Relaxed point defects in PdAl (Pm-3m)

Each is one defect in a periodic cell, named by the atoms that it adds and removes. Nearby atoms may have rearranged, and its site needn't be the most stable one. Unless it was free, the lattice is the bulk crystal's, which may come from another functional.

One Pd vacancy (Al32Pd31), relaxed in PBEsol:
63
Lattice="6.0849 -6.0849 -6.0849 6.0849 6.0849 -6.0849 6.0849 6.0849 6.0849" pbc="T T T"
Pd 9.157 0 -9.157
Al 7.617 -1.515 -7.617
Al 7.617 1.515 -7.617
Al 10.637 1.532 -7.6
Pd 6.085 -3.021 -6.085
Pd 6.085 0 -6.085
Pd 9.127 0 -6.085
Pd 6.085 3.021 -6.085
Pd 12.17 3.042 -6.085
Pd 9.098 3.072 -6.085
Al 4.614 -4.614 -4.614
Al 4.552 -1.515 -4.552
Al 7.617 -1.515 -4.552
Al 4.552 1.515 -4.552
Al 7.617 1.515 -4.552
Al 10.637 1.532 -4.569
Al 4.614 4.614 -4.614
Al 7.556 4.614 -4.614
Al 10.654 4.552 -4.552
Al 13.685 4.552 -4.552
Pd 6.085 -3.072 -3.072
Pd 6.085 3.072 -3.072
Pd 9.098 6.085 -3.072
Pd 3.042 -3.042 -3.042
Pd 3.013 0 -3.013
Pd 6.085 0 -3.042
Pd 9.157 0 -3.013
Pd 3.042 3.042 -3.042
Pd 9.127 3.042 -3.042
Pd 12.17 3.013 -3.013
Pd 6.085 6.085 -3.021
Pd 12.17 6.085 -3.042
Al 1.471 -1.471 -1.471
Al 4.569 -1.532 -1.532
Al 7.6 -1.532 -1.532
Al 1.471 1.471 -1.471
Al 4.569 1.532 -1.532
Al 7.6 1.532 -1.532
Al 10.699 1.471 -1.471
Al 4.552 4.552 -1.515
Al 7.617 4.552 -1.515
Al 10.637 4.569 -1.532
Al 7.617 7.617 -1.515
Al 10.637 7.6 -1.532
Pd 3.064 0 0
Pd 6.085 0 0
Pd 9.106 0 0
Pd 3.013 3.013 0
Pd 6.085 3.042 0
Pd 9.157 3.013 0
Pd 6.085 6.085 0
Pd 9.127 6.085 0
Pd 9.157 9.157 0
Al 1.471 1.471 1.471
Al 4.569 1.532 1.532
Al 7.6 1.532 1.532
Al 4.552 4.552 1.515
Al 7.617 4.552 1.515
Al 7.617 7.617 1.515
Pd 3.042 3.042 3.042
Pd 6.085 6.085 3.021
Pd 6.085 3.072 3.072
Al 4.614 4.614 4.614
